Relaxed crystal structures

Fe13Pb3 (Pm-3m), relaxed in r2SCAN:
{"group": "Pm-3m", "cell": {"a": 6.08}, "sites": [["Fe", "1a", 0, 0, 0], ["Fe", "1b", 0.5, 0.5, 0.5], ["Fe", "3c", 0, 0.5, 0.5], ["Fe", "8g", 0.27, 0.27, 0.27], ["Pb", "3d", 0.5, 0, 0]]}

Fe13Sb3 (Pm-3m), relaxed in r2SCAN:
{"group": "Pm-3m", "cell": {"a": 5.979}, "sites": [["Fe", "1a", 0, 0, 0], ["Fe", "1b", 0.5, 0.5, 0.5], ["Fe", "3c", 0, 0.5, 0.5], ["Fe", "8g", 0.262, 0.262, 0.262], ["Sb", "3d", 0.5, 0, 0]]}
